Relaxed crystal structures

Na2Ti3Cl8 (R-3m), relaxed in r2SCANh:
{"group": "R-3m", "cell": {"a": 7.424, "c": 19.629}, "sites": [["Na", "6c", 0, 0, 0.3414], ["Ti", "9d", 0.5, 0, 0.5], ["Cl", "6c", 0, 0, 0.0954], ["Cl", "18h", 0.1595, 0.8405, 0.2401]]}

TiP2S6 (Fdd2), relaxed in r2SCANh:
{"group": "Fdd2", "cell": {"a": 11.241, "b": 7.955, "c": 21.115}, "sites": [["Ti", "8a", 0, 0, 0], ["P", "16b", 0.0623, 0.1084, 0.1634], ["S", "16b", 0.0217, 0.2186, 0.0794], ["S", "16b", 0.0342, 0.2654, 0.2365], ["S", "16b", 0.2293, 0.0196, 0.1739]]}

TiP2Se6 (Fdd2), relaxed in r2SCANh:
{"group": "Fdd2", "cell": {"a": 11.615, "b": 8.248, "c": 22.368}, "sites": [["Ti", "8a", 0, 0, 0], ["P", "16b", 0.0608, 0.1045, 0.1633], ["Se", "16b", 0.0227, 0.2238, 0.0779], ["Se", "16b", 0.0297, 0.2652, 0.2383], ["Se", "16b", 0.2348, 0.012, 0.1759]]}

TiP2Se6 (R3), relaxed in r2SCANh:
{"group": "R3", "cell": {"a": 6.391, "c": 20.867}, "sites": [["Ti", "3a", 0, 0, 0.1667], ["P", "3a", 0, 0, 0.4473], ["P", "3a", 0, 0, 0.5518], ["Se", "9b", 0.2849, -0.0291, 0.0855], ["Se", "9b", 0.2866, 0.3152, 0.2473]]}

TiSnSi2Se6 (R3), relaxed in r2SCANh:
{"group": "R3", "cell": {"a": 6.635, "c": 20.386}, "sites": [["Ti", "3a", 0, 0, 0.1667], ["Sn", "3a", 0, 0, 0.8341], ["Si", "3a", 0, 0, 0.445], ["Si", "3a", 0, 0, 0.5549], ["Se", "9b", 0.287, -0.0245, 0.084], ["Se", "9b", 0.2853, 0.3118, 0.2498]]}

CaTiSi2Se6 (R3), relaxed in r2SCAN:
{"group": "R3", "cell": {"a": 6.62, "c": 20.482}, "sites": [["Ti", "3a", 0, 0, 0.1667], ["Ca", "3a", 0, 0, 0.8342], ["Si", "3a", 0, 0, 0.445], ["Si", "3a", 0, 0, 0.5548], ["Se", "9b", 0.2879, -0.0239, 0.0837], ["Se", "9b", 0.2862, 0.3121, 0.2501]]}

Cs2TiSe3 (Cmcm), relaxed in r2SCAN:
{"group": "Cmcm", "cell": {"a": 13.023, "b": 9.487, "c": 6.872}, "sites": [["Cs", "8g", 0.1541, 0.1633, 0.25], ["Ti", "4c", 0, 0.579, 0.25], ["Se", "4c", 0, 0.8276, 0.25], ["Se", "8e", 0.3693, 0, 0]]}

K2TiSe3 (Cmc21), relaxed in r2SCANh:
{"group": "Cmc2_1", "cell": {"a": 12.186, "b": 8.668, "c": 6.846}, "sites": [["K", "8b", 0.1594, 0.6674, 0.22], ["Ti", "4a", 0, 0.0859, 0.2374], ["Se", "8b", 0.1398, 0.0092, -0.0204], ["Se", "4a", 0, 0.3535, 0.26]]}

TiAsPSe6 (R3), relaxed in r2SCAN:
{"group": "R3", "cell": {"a": 6.508, "c": 21.016}, "sites": [["Ti", "3a", 0, 0, 0.1667], ["P", "3a", 0, 0, 0.4447], ["As", "3a", 0, 0, 0.554], ["Se", "9b", 0.2755, -0.0375, 0.0847], ["Se", "9b", 0.2766, 0.2948, 0.2492]]}

TiP2TeSe5 (Cc), relaxed in r2SCANh:
{"group": "Cc", "cell": {"a": 11.917, "b": 8.281, "c": 12.637, "beta": 117.05}, "sites": [["Ti", "4a", 0, 0.6276, 0], ["P", "4a", 0.2194, 0.7218, 0.3238], ["P", "4a", 0.0972, 0.5186, 0.3246], ["Se", "4a", 0.0991, 0.8472, 0.1562], ["Se", "4a", 0.0491, 0.4028, 0.1527], ["Se", "4a", 0.2724, 0.8809, 0.476], ["Se", "4a", 0.2008, 0.357, 0.4727], ["Se", "4a", 0.9396, 0.6071, 0.3508], ["Te", "4a", 0.4154, 0.6095, 0.3459]]}

Ti2P4TeSe11 (P1), relaxed in r2SCANh:
{"group": "P1", "cell": {"a": 7.126, "b": 7.258, "c": 12.609, "alpha": 111.67, "beta": 112.3, "gamma": 70.24}, "sites": [["Ti", "1a", 0.3724, 0.6276, 0], ["Ti", "1a", 0.6308, 0.3809, 0.5013], ["P", "1a", 0.4987, 0.9483, 0.3236], ["P", "1a", 0.5835, 0.625, 0.3264], ["P", "1a", 0.9523, 0.4987, 0.8285], ["P", "1a", 0.6198, 0.5831, 0.826], ["Se", "1a", 0.2492, 0.9459, 0.1544], ["Se", "1a", 0.6584, 0.4633, 0.1567], ["Se", "1a", 0.3889, 0.1588, 0.4742], ["Se", "1a", 0.8507, 0.5732, 0.4782], ["Se", "1a", 0.3318, 0.5507, 0.3491], ["Te", "1a", 0.8118, 0.0379, 0.3477], ["Se", "1a", 0.9543, 0.2598, 0.6591], ["Se", "1a", 0.4517, 0.6487, 0.653], ["Se", "1a", 0.1587, 0.3868, 0.9806], ["Se", "1a", 0.5594, 0.8474, 0.9725], ["Se", "1a", 0.5543, 0.3352, 0.8542], ["Se", "1a", 0.0417, 0.7731, 0.8512]]}

K2TiTe3 (Cmc21), relaxed in r2SCANh:
{"group": "Cmc2_1", "cell": {"a": 13.139, "b": 9.258, "c": 7.433}, "sites": [["K", "8b", 0.1579, 0.6699, 0.232], ["Ti", "4a", 0, 0.0865, 0.2648], ["Te", "8b", 0.1413, 0.0164, 0.0015], ["Te", "4a", 0, 0.3602, 0.3039]]}

Ti2P4TeSe11 (P1), relaxed in r2SCANh:
{"group": "P1", "cell": {"a": 7.149, "b": 7.169, "c": 12.602, "alpha": 110.55, "beta": 112.19, "gamma": 72.2}, "sites": [["Ti", "1a", 0.375, 0.625, 0], ["Ti", "1a", 0.6192, 0.3782, 0.5032], ["P", "1a", 0.4879, 0.9461, 0.3256], ["P", "1a", 0.5774, 0.62, 0.3251], ["P", "1a", 0.9511, 0.4968, 0.829], ["P", "1a", 0.6228, 0.5834, 0.8277], ["Se", "1a", 0.2561, 0.9421, 0.1506], ["Se", "1a", 0.6513, 0.4606, 0.1578], ["Te", "1a", 0.3506, 0.1504, 0.4862], ["Se", "1a", 0.8411, 0.5729, 0.4779], ["Se", "1a", 0.3257, 0.5418, 0.3484], ["Se", "1a", 0.7647, 0.0562, 0.3609], ["Se", "1a", 0.9409, 0.2582, 0.6615], ["Se", "1a", 0.4569, 0.6523, 0.6553], ["Se", "1a", 0.1549, 0.3821, 0.9802], ["Se", "1a", 0.5707, 0.8453, 0.9734], ["Se", "1a", 0.5493, 0.3345, 0.8562], ["Se", "1a", 0.0512, 0.7692, 0.8493]]}

Ti2P4TeSe11 (P1), relaxed in r2SCANh:
{"group": "P1", "cell": {"a": 11.155, "b": 6.451, "c": 7.929, "alpha": 90.09, "beta": 62.61, "gamma": 89.34}, "sites": [["Ti", "1a", 0, 0, 0], ["Ti", "1a", 0.5037, 0.5108, 0.003], ["P", "1a", 0.2195, 0.5043, 0.8529], ["P", "1a", 0.1225, 0.5161, 0.1627], ["P", "1a", 0.7184, 0.0056, 0.8462], ["P", "1a", 0.618, 0.0094, 0.1561], ["Se", "1a", 0.2211, 0.8259, 0.7609], ["Se", "1a", 0.096, 0.3036, 0.7713], ["Se", "1a", 0.9217, 0.8764, 0.7619], ["Se", "1a", 0.7218, 0.3312, 0.7619], ["Se", "1a", 0.597, 0.8055, 0.761], ["Se", "1a", 0.4241, 0.3801, 0.7661], ["Te", "1a", 0.0651, 0.1608, 0.2674], ["Se", "1a", 0.7656, 0.1309, 0.242], ["Se", "1a", 0.9398, 0.7096, 0.2449], ["Se", "1a", 0.5666, 0.6853, 0.2416], ["Se", "1a", 0.2714, 0.6488, 0.2404], ["Se", "1a", 0.4403, 0.2149, 0.2429]]}
